Relaxed structures from a DFT study of the gas-phase ligand exchange ZrCl4 + BH3 → ZrHCl3 + BH2Cl

They can include metastable forms and fragments. Learned potentials proposed many of the starting structures.

An intermediate (1 B, 4 Cl, 3 H and 1 Zr atoms, singlet), relaxed in ωB97X-D3(BJ):
9
pbc="F F F"
Zr -0.9 0.377 0.245
Cl -1.024 1.712 2.134
Cl -2.727 -1.037 0.076
Cl 0.648 -1.373 1.298
Cl -1.131 1.851 -1.536
B 1.255 -0.535 -0.327
H 2.316 -0.907 -0.708
H 0.334 -0.765 -1.13
H 1.229 0.678 -0.051
